Relaxed point defects in PS2IZn4 (I-4)

Each is one defect in a periodic cell, named by the atoms that it adds and removes. Nearby atoms may have rearranged, and its site needn't be the most stable one. Unless it was free, the lattice is the bulk crystal's, which may come from another functional.

S in place of one P atom (I6P5S13Zn24, charge +1), relaxed in r2SCAN:
48
Lattice="2.8032 -8.4096 -5.6419 2.8032 8.4096 -5.6419 8.4096 -2.8032 5.6419" pbc="T T T"
S 5.604 -2.775 -8.487
I 8.392 -0.016 -8.483
S 5.582 2.788 -8.485
Zn 4.358 -3.948 -6.859
Zn 6.82 -1.611 -6.834
Zn 4.369 1.623 -6.837
S 5.588 -5.613 -5.664
P 8.391 -2.799 -5.654
S 5.592 0.004 -5.624
S 11.21 -0.008 -5.635
S 5.598 5.601 -5.626
Zn 4.037 -6.806 -4.392
Zn 7.227 -4.367 -4.437
Zn 12.767 -4.406 -4.4
Zn 3.964 -1.238 -4.418
Zn 9.563 -1.247 -4.435
Zn 7.238 1.238 -4.437
Zn 3.974 4.346 -4.424
S 8.401 -5.604 -2.831
I 5.603 -2.813 -2.817
I 11.237 -2.806 -2.842
S 2.777 0.019 -2.799
S 8.408 0.002 -2.83
I 5.614 2.791 -2.809
I 11.225 2.811 -2.787
S 8.429 5.602 -2.8
Zn 9.617 -9.965 -1.251
Zn 7.168 -6.768 -1.22
Zn 4.046 -4.439 -1.229
Zn 9.632 -4.433 -1.219
Zn 1.616 -1.24 -1.245
Zn 7.173 -1.168 -1.221
Zn 4.058 1.171 -1.206
Zn 9.648 1.155 -1.22
Zn 7.148 4.438 -1.213
P 5.606 -5.605 -0.003
P 11.204 -5.588 -0.006
S 8.409 -2.8 -0.012
S 0.006 0.001 -0.001
P 5.621 0.003 0.002
P 11.211 -0.002 -0.004
S 8.415 2.808 -0.023
Zn 10.042 -7.162 1.195
Zn 6.791 -4.041 1.194
Zn 4.456 -1.567 1.21
Zn 10.032 -1.568 1.195
Zn 6.773 1.578 1.204
I 8.414 -0.014 2.846

S in place of one Zn atom (I6P6S13Zn23, charge +2), loosely relaxed in r2SCAN:
48
Lattice="2.8032 -8.4096 -5.6419 2.8032 8.4096 -5.6419 8.4096 -2.8032 5.6419" pbc="T T T"
S 5.62 -2.75 -8.483
S 5.445 2.778 -8.411
I 8.545 -0.203 -8.288
Zn 4.314 -3.911 -6.909
Zn 6.816 -1.638 -6.788
Zn 4.362 1.558 -6.758
S 5.619 -5.571 -5.799
P 2.842 -8.276 -5.687
P 8.401 -2.84 -5.62
S 5.595 -0.028 -5.583
S 11.203 0.006 -5.599
P 2.811 2.829 -5.626
P 8.404 2.798 -5.648
S 5.633 5.608 -5.605
S 3.967 -7.042 -4.556
Zn 7.193 -4.401 -4.408
Zn 3.958 -1.264 -4.403
Zn 9.555 -1.257 -4.405
Zn 7.242 1.235 -4.43
Zn 3.996 4.373 -4.414
Zn 12.736 -4.375 -4.316
S 8.401 -5.625 -2.833
I 5.586 -2.846 -2.815
I 11.209 -2.807 -2.806
S 2.789 0.038 -2.829
S 8.417 0.019 -2.821
I 5.641 2.826 -2.824
Zn 9.574 -9.847 -1.317
Zn 1.715 -1.249 -1.257
Zn 4.106 1.165 -1.272
Zn 7.162 -6.776 -1.224
Zn 4.026 -4.462 -1.23
Zn 9.608 -4.45 -1.214
Zn 7.176 -1.168 -1.235
Zn 9.68 1.182 -1.239
Zn 7.174 4.455 -1.215
P 11.189 -5.594 0.002
S 8.402 -2.803 -0.027
P 5.633 0.018 -0.013
S 8.459 2.849 -0.021
Zn 10.039 -7.166 1.204
Zn 6.796 -4.046 1.175
Zn 4.5 -1.555 1.223
Zn 10.021 -1.585 1.163
Zn 6.789 1.612 1.17
S 5.671 -2.818 2.846
I 8.425 0.023 2.781
I 8.441 -5.54 2.874

S in place of one Zn atom (I6P6S13Zn23, charge +1, atomic moments summing to 0.7 μB), loosely relaxed in r2SCAN:
48
Lattice="2.8032 -8.4096 -5.6419 2.8032 8.4096 -5.6419 8.4096 -2.8032 5.6419" pbc="T T T"
S 5.632 -2.729 -8.487
I 8.507 -0.107 -8.354
S 5.413 2.805 -8.324
Zn 4.363 -3.92 -6.911
Zn 6.862 -1.609 -6.816
Zn 4.323 1.576 -6.718
S 5.697 -5.569 -5.858
P 2.807 -2.824 -5.634
P 8.401 -2.831 -5.619
S 5.597 -0.03 -5.587
S 11.211 0.007 -5.595
P 8.414 2.791 -5.64
S 5.628 5.612 -5.602
S 3.847 -6.883 -4.679
Zn 7.222 -4.406 -4.416
Zn 12.801 -4.338 -4.369
Zn 3.975 -1.281 -4.407
Zn 9.571 -1.257 -4.412
Zn 7.244 1.23 -4.429
Zn 3.983 4.378 -4.416
S 8.406 -5.632 -2.824
I 5.591 -2.864 -2.808
I 11.22 -2.823 -2.796
S 2.799 0.004 -2.826
S 8.419 0.008 -2.816
I 5.65 2.825 -2.842
Zn 9.565 -9.894 -1.308
Zn 4.13 1.147 -1.291
Zn 7.157 -6.799 -1.221
Zn 4.019 -4.475 -1.201
Zn 9.629 -4.477 -1.197
Zn 1.676 -1.24 -1.232
Zn 7.191 -1.195 -1.229
Zn 9.66 1.178 -1.213
Zn 7.168 4.458 -1.216
S 8.413 -2.826 -0.011
P 5.649 0.005 -0.019
S 8.455 2.859 -0.013
P 11.181 0.017 0.058
Zn 10.07 -7.198 1.227
Zn 6.786 -4.051 1.193
Zn 10.007 -1.593 1.207
Zn 4.465 -1.526 1.235
Zn 6.793 1.603 1.178
S 5.634 -2.81 2.821
I 8.417 0.021 2.795
I 8.422 -5.557 2.872
P 8.417 -2.696 5.544

P in place of one I atom (I5P7S12Zn24, charge -2), loosely relaxed in r2SCAN:
48
Lattice="2.8032 -8.4096 -5.6419 2.8032 8.4096 -5.6419 8.4096 -2.8032 5.6419" pbc="T T T"
S 5.609 -2.82 -8.464
I 8.409 -0.021 -8.468
S 5.6 2.805 -8.459
Zn 4.399 -3.975 -6.836
Zn 6.792 -1.649 -6.798
Zn 4.361 1.624 -6.806
S 5.619 -5.617 -5.664
P 8.435 -2.821 -5.692
P 2.807 -2.801 -5.648
S 5.608 0.018 -5.611
S 11.205 -0.011 -5.643
P 2.837 2.842 -5.596
P 8.39 2.772 -5.612
S 5.592 5.583 -5.623
Zn 3.999 -6.828 -4.456
Zn 7.229 -4.361 -4.482
Zn 12.868 -4.436 -4.476
Zn 9.512 -1.222 -4.455
Zn 3.967 -1.206 -4.446
Zn 7.01 1.546 -4.139
Zn 4.214 4.073 -4.13
S 8.391 -5.616 -2.836
I 5.618 -2.815 -2.817
I 11.218 -2.816 -2.835
S 2.832 0.019 -2.809
S 8.406 0.037 -2.821
P 5.612 2.799 -2.819
S 8.37 5.608 -2.84
Zn 4.361 1.406 -1.503
Zn 6.868 4.208 -1.509
Zn 9.609 -10.093 -1.216
Zn 7.14 -6.78 -1.204
Zn 4.046 -4.428 -1.17
Zn 9.642 -4.446 -1.228
Zn 1.624 -1.158 -1.183
Zn 7.206 -1.13 -1.192
Zn 9.637 1.156 -1.154
S 8.418 -2.813 -0.002
P 0.007 -0.003 -0.002
P 5.59 0.027 -0.047
S 8.388 2.812 -0.027
Zn 4.452 -1.577 1.137
Zn 10.039 -7.172 1.206
Zn 6.736 -4.025 1.185
Zn 10.092 -1.582 1.195
Zn 6.793 1.557 1.165
I 8.42 -5.608 2.83
I 8.407 -0.025 2.835

P in place of one I atom (I5P7S12Zn24, charge -1, atomic moments summing to 0.6 μB), relaxed in r2SCAN:
48
Lattice="2.8032 -8.4096 -5.6419 2.8032 8.4096 -5.6419 8.4096 -2.8032 5.6419" pbc="T T T"
S 5.65 -2.849 -8.466
I 8.413 -0.012 -8.455
Zn 4.402 -3.98 -6.84
Zn 6.806 -1.622 -6.816
Zn 4.362 1.62 -6.835
S 5.621 -5.627 -5.667
P 2.813 -2.802 -5.652
P 8.412 -2.832 -5.688
S 5.608 0.035 -5.595
S 11.199 -0.006 -5.639
P 2.826 2.808 -5.609
P 8.393 2.824 -5.613
S 5.6 5.581 -5.617
Zn 3.994 -6.837 -4.451
Zn 7.22 -4.381 -4.462
Zn 12.881 -4.436 -4.469
Zn 9.54 -1.233 -4.458
Zn 3.968 -1.217 -4.435
Zn 7.045 1.542 -4.218
Zn 4.201 4.086 -4.222
S 2.8 -5.604 -2.824
S 8.383 -5.618 -2.821
I 5.624 -2.807 -2.817
I 11.217 -2.821 -2.836
S 2.822 0.01 -2.81
S 8.385 0.057 -2.831
P 5.595 2.812 -2.77
I 11.225 2.8 -2.81
S 8.359 5.604 -2.826
Zn 4.295 1.39 -1.484
Zn 6.931 4.188 -1.481
Zn 9.611 -10.084 -1.215
Zn 7.137 -6.783 -1.192
Zn 4.036 -4.415 -1.197
Zn 9.643 -4.445 -1.225
Zn 1.61 -1.163 -1.182
Zn 7.203 -1.133 -1.194
Zn 9.647 1.176 -1.169
P 5.585 0.029 -0.054
S 8.416 -2.807 -0.01
P 0.003 -0.003 -0.002
S 8.392 2.802 -0.007
Zn 4.446 -1.569 1.149
Zn 10.04 -7.169 1.206
Zn 6.766 -4.01 1.21
Zn 10.064 -1.59 1.206
Zn 6.78 1.547 1.189
I 8.408 -0.021 2.832

P in place of one S atom (I6P7S11Zn24, charge -1), relaxed in r2SCAN:
48
Lattice="2.8032 -8.4096 -5.6419 2.8032 8.4096 -5.6419 8.4096 -2.8032 5.6419" pbc="T T T"
P 5.597 0.005 -11.266
S 5.604 -2.822 -8.477
Zn 4.359 -3.954 -6.844
Zn 6.777 -1.61 -6.791
Zn 4.432 1.59 -6.79
P 8.411 -2.811 -5.668
S 5.597 -5.609 -5.645
P 5.601 -0.012 -5.643
S 11.198 -0.004 -5.642
P 8.422 2.813 -5.612
Zn 4.005 -1.185 -4.483
Zn 7.2 1.178 -4.504
Zn 3.966 -6.833 -4.417
Zn 7.238 -4.364 -4.442
Zn 12.838 -4.37 -4.411
Zn 9.558 -1.252 -4.432
Zn 3.973 4.353 -4.435
I 5.623 -8.42 -2.836
S 2.783 -5.587 -2.83
S 8.403 -5.611 -2.824
I 5.616 -2.828 -2.8
I 11.198 -2.813 -2.829
S 2.773 -0.008 -2.804
S 8.422 0.025 -2.82
I 5.615 2.8 -2.802
I 11.214 2.802 -2.812
Zn 9.644 -10.035 -1.198
Zn 7.15 -6.774 -1.209
Zn 4.056 -4.453 -1.212
Zn 9.655 -4.436 -1.215
Zn 1.548 -1.171 -1.195
Zn 7.179 -1.163 -1.241
Zn 4.033 1.173 -1.224
Zn 9.648 1.173 -1.2
Zn 7.172 4.427 -1.214
P 11.2 -5.601 0.019
S 2.805 -2.809 -0.003
S 8.419 -2.789 -0.008
P 5.612 -0.001 -0.018
P 11.223 0.005 -0.025
S 8.408 2.799 0.004
Zn 10.033 -7.176 1.197
Zn 6.798 -4.02 1.198
Zn 4.434 -1.562 1.201
Zn 10.068 -1.559 1.201
Zn 6.775 1.559 1.205
S 5.614 -2.794 2.82
I 8.412 -0.013 2.828

P in place of one Zn atom (I6P7S12Zn23, charge +3), loosely relaxed in r2SCAN:
48
Lattice="2.8032 -8.4096 -5.6419 2.8032 8.4096 -5.6419 8.4096 -2.8032 5.6419" pbc="T T T"
S 5.614 -2.811 -8.494
I 8.292 0.015 -8.486
Zn 4.137 -3.835 -7.06
Zn 6.746 -1.69 -6.792
Zn 4.332 1.479 -6.809
P 8.395 -2.82 -5.684
S 11.145 -0.021 -5.665
P 2.863 2.825 -5.706
P 2.882 -8.32 -5.618
S 5.61 -0.027 -5.61
P 8.423 2.776 -5.576
S 5.633 5.616 -5.599
S 5.357 -5.803 -5.511
P 4.015 -6.914 -4.449
Zn 12.815 -4.335 -4.364
Zn 3.969 -1.243 -4.428
Zn 9.496 -1.243 -4.419
Zn 7.202 1.242 -4.372
Zn 4.021 4.32 -4.422
Zn 7.305 -4.234 -4.255
S 2.899 -5.8 -3.094
S 2.779 0.013 -2.857
S 8.417 -5.617 -2.814
I 5.574 -2.799 -2.792
I 11.198 -2.806 -2.85
S 8.397 0.014 -2.805
I 5.586 2.799 -2.755
S 8.455 5.606 -2.769
Zn 9.641 -9.905 -1.259
Zn 4.148 1.001 -1.331
Zn 9.684 1.186 -1.251
Zn 7.186 -6.718 -1.186
Zn 9.603 -4.394 -1.202
Zn 1.681 -1.192 -1.222
Zn 7.198 -1.148 -1.18
Zn 7.201 4.416 -1.193
Zn 4.168 -4.338 -1.084
P 11.175 -5.562 0
S 8.398 -2.793 0.002
P 5.642 0.024 0.047
S 8.486 2.837 -0.012
Zn 9.959 -7.16 1.058
Zn 10.073 -1.559 1.113
Zn 6.826 -4.049 1.242
Zn 4.518 -1.585 1.223
Zn 6.819 1.641 1.171
I 8.423 -0.019 2.76
I 8.497 -5.593 2.87

P in place of one Zn atom (I6P7S12Zn23, charge +1), relaxed in r2SCAN:
48
Lattice="2.8032 -8.4096 -5.6419 2.8032 8.4096 -5.6419 8.4096 -2.8032 5.6419" pbc="T T T"
S 5.613 -2.781 -8.492
I 8.677 -0.416 -8.185
Zn 4.231 -3.876 -6.967
Zn 4.375 1.569 -6.879
Zn 6.819 -1.728 -6.771
S 5.38 -5.601 -5.673
S 5.609 -0.016 -5.658
P 2.852 2.822 -5.701
P 8.399 2.782 -5.672
P 2.891 -8.19 -5.597
P 8.359 -2.937 -5.573
S 11.188 -0.028 -5.574
Zn 7.156 -4.454 -4.354
Zn 12.897 -4.265 -4.4
Zn 9.505 -1.298 -4.417
Zn 3.963 -1.215 -4.439
Zn 7.223 1.241 -4.443
Zn 3.996 4.366 -4.445
P 4.143 -6.888 -4.29
S 2.781 -5.622 -3.015
S 8.364 -5.665 -2.8
I 5.577 -2.791 -2.827
I 11.205 -2.814 -2.833
S 2.775 0.038 -2.845
S 8.406 0.034 -2.828
I 5.592 2.802 -2.794
Zn 9.634 -9.94 -1.229
Zn 7.139 -6.863 -1.205
Zn 4.068 -4.431 -1.247
Zn 9.56 -4.398 -1.238
Zn 1.651 -1.114 -1.152
Zn 7.151 -1.111 -1.226
Zn 4.03 1.146 -1.237
Zn 9.682 1.211 -1.24
Zn 7.187 4.442 -1.192
P 11.158 -5.526 -0.031
S 2.832 -2.811 -0.013
S 8.374 -2.765 -0.032
P 5.593 0.036 0.015
S 8.491 2.858 0.011
Zn 9.978 -7.109 1.109
Zn 10.053 -1.555 1.124
Zn 6.806 -4.079 1.171
Zn 4.532 -1.625 1.224
Zn 6.796 1.63 1.171
I 8.406 0.003 2.76
I 8.469 -5.54 2.873
S 5.71 -2.869 2.852

P in place of one Zn atom (I6P7S12Zn23, charge +2, atomic moments summing to 0.6 μB), relaxed in r2SCAN:
48
Lattice="2.8032 -8.4096 -5.6419 2.8032 8.4096 -5.6419 8.4096 -2.8032 5.6419" pbc="T T T"
S 5.609 -2.805 -8.484
I 8.49 -0.177 -8.322
Zn 4.194 -3.888 -6.99
Zn 6.8 -1.706 -6.792
Zn 4.378 1.518 -6.849
P 2.868 2.817 -5.713
P 2.872 -8.267 -5.632
S 5.371 -5.685 -5.597
P 8.375 -2.888 -5.624
S 5.622 -0.027 -5.631
S 11.166 -0.025 -5.614
P 8.406 2.786 -5.611
P 4.038 -6.877 -4.432
Zn 12.854 -4.311 -4.378
Zn 9.502 -1.282 -4.412
Zn 3.97 -1.223 -4.434
Zn 7.21 1.244 -4.394
Zn 3.997 4.347 -4.438
Zn 7.228 -4.352 -4.29
S 2.863 -5.72 -3.063
S 2.779 0.031 -2.853
S 8.394 -5.644 -2.797
I 5.578 -2.793 -2.809
I 11.212 -2.812 -2.837
S 8.402 0.018 -2.814
I 5.582 2.807 -2.775
S 8.468 5.58 -2.775
Zn 9.63 -9.911 -1.257
Zn 4.079 1.084 -1.274
Zn 7.15 -6.79 -1.191
Zn 4.128 -4.372 -1.161
Zn 9.589 -4.394 -1.219
Zn 1.666 -1.158 -1.201
Zn 7.165 -1.13 -1.204
Zn 9.688 1.192 -1.249
Zn 7.193 4.418 -1.184
P 11.173 -5.542 -0.016
S 2.827 -2.801 0.013
S 8.386 -2.778 -0.018
P 5.61 0.028 0.034
S 8.492 2.838 -0.001
Zn 9.989 -7.147 1.082
Zn 10.067 -1.559 1.112
Zn 6.812 -4.052 1.213
Zn 4.495 -1.581 1.249
Zn 6.803 1.634 1.172
I 8.419 -0.007 2.749
I 8.487 -5.569 2.863

Zn in place of one I atom (I5P6S12Zn25, charge +1), relaxed in r2SCAN:
48
Lattice="2.8032 -8.4096 -5.6419 2.8032 8.4096 -5.6419 8.4096 -2.8032 5.6419" pbc="T T T"
S 5.622 -2.818 -8.459
I 8.409 -0.005 -8.456
Zn 4.352 -3.982 -6.862
Zn 6.85 -1.626 -6.855
Zn 4.413 1.623 -6.859
S 5.609 -5.61 -5.667
P 8.391 -2.851 -5.665
P 2.806 -2.805 -5.646
S 5.617 -0.007 -5.614
S 11.193 -0.005 -5.639
P 2.857 2.783 -5.625
P 8.365 2.831 -5.602
Zn 7.275 1.184 -4.457
Zn 3.94 4.433 -4.487
Zn 3.97 -6.851 -4.441
Zn 7.225 -4.398 -4.42
Zn 12.845 -4.367 -4.436
Zn 3.978 -1.259 -4.425
Zn 9.592 -1.278 -4.448
S 2.807 -5.602 -2.833
S 8.379 -5.609 -2.796
I 5.606 -2.819 -2.81
I 11.225 -2.815 -2.812
S 2.816 0.015 -2.832
S 8.412 0 -2.818
Zn 5.623 2.774 -2.825
S 8.376 5.612 -2.843
Zn 9.635 -10.03 -1.218
Zn 7.134 -6.782 -1.176
Zn 4.022 -4.427 -1.221
Zn 9.649 -4.436 -1.209
Zn 1.554 -1.166 -1.222
Zn 7.17 -1.195 -1.222
Zn 3.986 1.14 -1.175
Zn 9.699 1.168 -1.217
Zn 7.232 4.467 -1.173
S 2.806 -2.796 0.009
S 8.413 -2.801 -0.002
P 5.636 0.045 -0.036
S 8.41 2.785 -0.025
Zn 10.037 -7.176 1.2
Zn 6.789 -4.025 1.208
Zn 10.035 -1.563 1.204
Zn 4.43 -1.519 1.187
Zn 6.77 1.595 1.226
I 8.418 -5.608 2.816
I 8.402 -0.009 2.809
P 8.4 -2.801 5.629

Zn in place of one I atom (I5P6S12Zn25, charge +3), loosely relaxed in r2SCAN:
48
Lattice="2.8032 -8.4096 -5.6419 2.8032 8.4096 -5.6419 8.4096 -2.8032 5.6419" pbc="T T T"
S 5.621 -2.854 -8.492
Zn 7.232 -1.967 -7.19
Zn 4.413 1.673 -7.018
Zn 4.359 -3.972 -6.84
P 2.845 2.813 -5.664
P 2.813 -8.347 -5.636
S 5.61 -5.565 -5.633
P 8.471 -2.851 -5.559
S 5.564 0.221 -5.372
Zn 3.926 4.557 -4.594
Zn 3.981 -6.802 -4.431
Zn 7.235 -4.399 -4.391
Zn 12.884 -4.29 -4.402
Zn 4.002 -1.402 -4.354
Zn 9.666 -1.228 -4.414
Zn 7.467 1.208 -4.409
Zn 4.045 1.456 -4.247
I 5.61 -8.363 -2.783
S 8.39 -5.597 -2.783
S 2.853 -5.533 -2.84
I 5.642 -2.808 -2.789
I 11.266 -2.808 -2.773
S 8.484 -0.004 -2.753
S 2.788 0.094 -2.838
S 8.398 5.621 -2.799
Zn 9.655 -10.002 -1.22
Zn 4.08 -4.432 -1.2
Zn 9.639 -4.423 -1.208
Zn 7.146 -1.171 -1.223
Zn 9.617 1.326 -1.238
Zn 7.188 -6.748 -1.138
Zn 1.518 -1.225 -1.093
Zn 3.899 1.092 -0.977
Zn 7.366 4.545 -1.042
S 8.423 -8.396 0.01
P 11.206 -5.597 -0.021
S 2.867 -2.781 0.019
S 8.361 -2.809 -0.031
P 5.645 0.054 -0.004
P 5.627 -5.547 0.06
S 8.449 2.82 0.069
Zn 10.046 -7.164 1.188
Zn 9.779 -1.503 1.172
Zn 6.807 -4.015 1.276
Zn 4.472 -1.489 1.259
Zn 6.759 1.614 1.252
I 8.405 0.028 2.825
I 8.469 -5.589 2.862

Zn in place of one I atom (I5P6S12Zn25, charge -1), relaxed in r2SCAN:
48
Lattice="2.8032 -8.4096 -5.6419 2.8032 8.4096 -5.6419 8.4096 -2.8032 5.6419" pbc="T T T"
S 5.756 -3.006 -8.516
I 8.408 -0.025 -8.463
Zn 4.278 1.582 -6.954
Zn 4.41 -3.953 -6.856
Zn 6.81 -1.699 -6.891
S 5.554 -0.015 -5.764
S 5.594 -5.575 -5.568
P 2.83 -2.773 -5.65
P 8.38 -2.752 -5.596
S 11.189 -0.016 -5.638
P 2.814 8.373 -5.647
Zn 6.847 1.584 -4.594
Zn 4.331 4.002 -4.605
Zn 3.954 -6.855 -4.435
Zn 13.006 -4.521 -4.438
Zn 7.214 -4.318 -4.391
Zn 3.951 -1.158 -4.439
Zn 9.453 -1.099 -4.417
I 11.183 -2.848 -2.924
S 8.221 0.19 -2.89
S 2.788 -5.592 -2.838
S 8.407 -5.602 -2.82
I 5.613 -2.732 -2.823
S 2.982 0.182 -2.784
Zn 5.603 2.829 -2.807
S 8.246 5.424 -2.741
Zn 4.081 -4.388 -1.269
Zn 9.577 1.169 -1.265
Zn 9.517 -10.197 -1.165
Zn 7.173 -6.79 -1.215
Zn 9.654 -4.416 -1.214
Zn 7.223 -1.106 -1.206
Zn 1.692 -1.038 -1.239
Zn 4.413 1.517 -1.038
Zn 6.844 4.059 -1.026
S 2.838 -2.776 -0.073
P 11.155 -0.023 -0.099
P 5.63 -5.562 -0.046
S 8.422 -2.787 0.008
P 5.649 -0.058 0.096
S 8.45 2.736 0.087
Zn 10.04 -7.155 1.177
Zn 6.75 -4.007 1.228
Zn 4.459 -1.659 1.249
Zn 10.088 -1.567 1.223
Zn 6.835 1.497 1.294
I 8.46 -5.561 2.815
I 8.409 -0.097 2.923

Zn in place of one I atom (I5P6S12Zn25, charge -3), relaxed in r2SCAN:
48
Lattice="2.8032 -8.4096 -5.6419 2.8032 8.4096 -5.6419 8.4096 -2.8032 5.6419" pbc="T T T"
S 5.623 -2.909 -8.515
I 8.375 0.018 -8.442
S 5.55 2.812 -8.4
Zn 6.818 -1.771 -6.897
Zn 4.406 -3.99 -6.824
Zn 4.275 1.599 -6.816
S 5.5 -0.158 -5.802
S 5.601 -5.572 -5.642
P 8.416 -2.795 -5.623
S 11.163 0.03 -5.611
P 8.167 2.703 -5.402
Zn 3.994 -6.723 -4.453
Zn 12.955 -4.422 -4.456
Zn 7.168 -4.347 -4.471
Zn 3.886 -1.282 -4.494
Zn 9.542 -1.227 -4.439
Zn 4.269 4.14 -4.445
Zn 6.728 1.088 -4.16
Zn 5.857 3.098 -3.133
S 2.919 0.105 -2.907
S 8.288 -5.635 -2.795
I 11.177 -2.883 -2.837
S 8.425 -0.063 -2.806
S 8.334 5.691 -2.805
I 5.569 -2.835 -2.744
I 11.198 2.836 -2.749
Zn 5.193 0.957 -2.143
Zn 1.655 -0.907 -1.251
Zn 6.849 4.185 -1.342
Zn 9.584 -10.029 -1.205
Zn 9.587 -4.507 -1.219
Zn 9.51 1.165 -1.151
Zn 6.998 -6.731 -1.074
Zn 7.31 -1.209 -1.092
Zn 3.889 -4.446 -1.005
S 2.753 -2.598 -0.084
P 5.672 0.025 -0.057
P 11.205 -11.127 0.013
P 11.159 -5.676 -0.027
P 11.142 0.047 -0.027
S 8.433 2.863 0.048
S 8.391 -2.927 0.077
Zn 4.441 -1.505 1.143
Zn 10.06 -1.564 1.167
Zn 6.765 1.628 1.163
Zn 9.99 -7.172 1.268
Zn 6.642 -4.089 1.303
I 8.397 -0.007 2.827

Zn in place of one I atom (I5P6S12Zn25, charge +2, atomic moments summing to 0.5 μB), relaxed in r2SCAN:
48
Lattice="2.8032 -8.4096 -5.6419 2.8032 8.4096 -5.6419 8.4096 -2.8032 5.6419" pbc="T T T"
S 5.608 -2.842 -8.487
Zn 7.136 -1.882 -7.116
Zn 4.398 1.641 -6.954
Zn 4.354 -3.978 -6.843
S 5.615 -5.583 -5.667
P 2.811 -8.363 -5.642
P 8.453 -2.843 -5.574
S 11.214 0.004 -5.63
P 2.85 2.765 -5.626
P 8.4 2.85 -5.581
S 5.633 5.606 -5.607
S 5.539 0.179 -5.42
Zn 3.997 4.424 -4.462
Zn 3.984 -6.81 -4.442
Zn 7.22 -4.403 -4.407
Zn 12.874 -4.32 -4.429
Zn 3.961 -1.322 -4.408
Zn 9.632 -1.223 -4.402
Zn 7.369 1.232 -4.386
Zn 4.398 1.756 -3.93
S 2.777 0.036 -2.852
I 5.602 -8.372 -2.791
S 2.831 -5.567 -2.829
S 8.374 -5.612 -2.792
I 5.61 -2.81 -2.811
I 11.249 -2.814 -2.786
S 8.464 0.022 -2.756
Zn 9.66 -10.002 -1.226
Zn 4.055 -4.426 -1.201
Zn 9.631 -4.434 -1.219
Zn 7.152 -1.17 -1.219
Zn 4.021 1.214 -1.187
Zn 9.673 1.272 -1.188
Zn 7.169 -6.759 -1.134
Zn 1.563 -1.184 -1.126
Zn 7.334 4.541 -1.078
P 11.196 -5.609 -0.021
S 8.367 -2.816 -0.029
P 5.621 0.064 -0.04
S 8.431 2.815 0.037
Zn 10.038 -7.172 1.203
Zn 9.903 -1.584 1.173
Zn 4.436 -1.489 1.211
Zn 6.758 1.6 1.234
Zn 6.789 -4.017 1.262
S 5.578 -2.769 2.824
I 8.414 0.008 2.8
I 8.452 -5.592 2.861

Zn in place of one I atom (I5P6S12Zn25, charge -2, atomic moments summing to 0.5 μB), relaxed in r2SCAN:
48
Lattice="2.8032 -8.4096 -5.6419 2.8032 8.4096 -5.6419 8.4096 -2.8032 5.6419" pbc="T T T"
S 5.565 -2.835 -8.499
I 8.366 0.007 -8.455
S 5.566 2.801 -8.42
Zn 6.815 -1.732 -6.879
Zn 4.39 -4.008 -6.818
Zn 4.323 1.592 -6.819
S 5.602 -5.592 -5.672
S 5.531 -0.137 -5.739
P 8.397 -2.813 -5.624
S 11.15 0.017 -5.614
P 2.825 2.85 -5.614
P 8.155 2.705 -5.404
Zn 3.999 -6.74 -4.471
Zn 7.159 -4.388 -4.475
Zn 12.874 -4.384 -4.485
Zn 3.883 -1.303 -4.508
Zn 9.548 -1.253 -4.425
Zn 4.163 4.282 -4.301
Zn 6.808 1.08 -4.083
Zn 5.814 3.069 -3.069
S 2.889 0.041 -2.89
S 8.281 -5.643 -2.786
I 11.185 -2.863 -2.821
I 5.585 -2.836 -2.755
S 8.47 -0.067 -2.756
I 11.206 2.83 -2.775
Zn 5.085 0.858 -2.197
Zn 6.93 4.365 -1.419
Zn 9.601 -10.006 -1.215
Zn 9.588 -4.503 -1.225
Zn 1.626 -0.984 -1.227
Zn 6.98 -6.761 -1.082
Zn 3.947 -4.429 -1.093
Zn 7.305 -1.22 -1.081
Zn 9.614 1.186 -1.136
P 5.656 0.038 -0.089
P 11.199 -11.135 0.001
P 11.148 -5.689 -0.032
S 2.751 -2.675 -0.046
S 8.388 2.859 -0.01
S 8.407 -2.919 0.082
Zn 4.415 -1.481 1.116
Zn 10.079 -1.562 1.179
Zn 6.749 1.622 1.162
Zn 9.985 -7.191 1.258
Zn 6.652 -4.09 1.281
S 5.557 -2.683 2.798
I 8.401 -0.002 2.796

Zn in place of one S atom (I6P6S11Zn25, charge +2), loosely relaxed in r2SCAN:
48
Lattice="2.8032 -8.4096 -5.6419 2.8032 8.4096 -5.6419 8.4096 -2.8032 5.6419" pbc="T T T"
S 5.586 -2.856 -8.514
I 8.381 0.018 -8.454
Zn 7.128 -1.938 -7.158
Zn 4.11 1.942 -7.186
Zn 4.394 -4.027 -6.865
Zn 5.616 0.014 -5.671
S 5.601 -5.614 -5.638
P 8.438 -2.831 -5.578
P 13.986 -2.792 -5.649
P 2.805 2.783 -5.575
Zn 3.964 -6.853 -4.476
Zn 12.844 -4.369 -4.463
Zn 9.6 -1.207 -4.453
Zn 4.032 4.36 -4.467
Zn 7.204 -4.401 -4.426
Zn 3.642 -1.53 -4.127
Zn 7.599 1.546 -4.091
S 2.834 -5.524 -2.894
S 8.399 -5.593 -2.828
I 5.617 -2.779 -2.819
I 11.233 -2.815 -2.826
S 2.755 0.027 -2.773
S 8.465 -0.037 -2.757
I 5.612 2.768 -2.802
I 11.216 2.788 -2.825
S 8.376 5.594 -2.822
Zn 9.63 -10.049 -1.237
Zn 7.209 -6.788 -1.224
Zn 4.008 -4.402 -1.194
Zn 9.603 -4.4 -1.226
Zn 1.523 -1.18 -1.175
Zn 7.155 -1.164 -1.153
Zn 4.04 1.162 -1.163
Zn 7.206 4.417 -1.179
Zn 9.67 1.195 -1.148
P 5.634 -5.569 -0.068
P 11.199 -5.619 -0.104
S 8.394 -8.419 -0.024
S 2.8 -2.791 -0.001
S 8.396 -2.805 -0.001
P 5.6 0.008 0.029
S 8.408 2.787 0.024
Zn 9.999 -7.15 1.132
Zn 6.774 -4.012 1.211
Zn 4.436 -1.566 1.212
Zn 9.995 -1.605 1.212
Zn 6.778 1.556 1.238
I 8.417 -0.027 2.824
